Relaxed crystal structures

Mn4AlF15 (C2/c), relaxed in r2SCAN+U:
{"group": "C2/c", "cell": {"a": 18.106, "b": 4.982, "c": 12.714, "beta": 121.97}, "sites": [["Al", "4a", 0, 0, 0], ["Mn", "8f", 0.0982, 0.4929, 0.4069], ["Mn", "8f", 0.1965, 0.0055, 0.7971], ["F", "4e", 0, 0.5981, 0.25], ["F", "8f", 0.0946, 0.8839, 0.1447], ["F", "8f", 0.2018, 0.3758, 0.5543], ["F", "8f", 0.9609, 0.1904, 0.0871], ["F", "8f", 0.0581, 0.7141, 0.5015], ["F", "8f", 0.157, 0.2196, 0.8991], ["F", "8f", 0.2574, 0.7021, 0.2977], ["F", "8f", 0.363, 0.2176, 0.6977]]}

KMn4F12 (R-3), relaxed in r2SCAN+U:
{"group": "R-3", "cell": {"a": 11.159, "c": 6.913}, "sites": [["K", "3a", 0, 0, 0], ["Mn", "3b", 0, 0, 0.5], ["Mn", "9d", 0.5, 0, 0.5], ["F", "18f", 0.1702, 0.0834, 0.3174], ["F", "18f", 0.0138, 0.7608, -0.0033]]}

KMn2F6 (Fm-3m), relaxed in r2SCAN+U:
{"group": "Fm-3m", "cell": {"a": 8.034}, "sites": [["K", "4a", 0, 0, 0], ["Mn", "8c", 0.25, 0.25, 0.25], ["F", "24d", 0, 0.25, 0.25]]}

K2Mn3F9 (Cmmm), relaxed in r2SCAN+U:
{"group": "Cmmm", "cell": {"a": 5.798, "b": 17.225, "c": 4.085}, "sites": [["K", "4j", 0, 0.1643, 0.5], ["Mn", "2a", 0, 0, 0], ["Mn", "4i", 0, 0.337, 0], ["F", "2d", 0, 0, 0.5], ["F", "4j", 0, 0.3278, 0.5], ["F", "8p", 0.234, 0.0876, 0], ["F", "4e", 0.25, 0.25, 0]]}
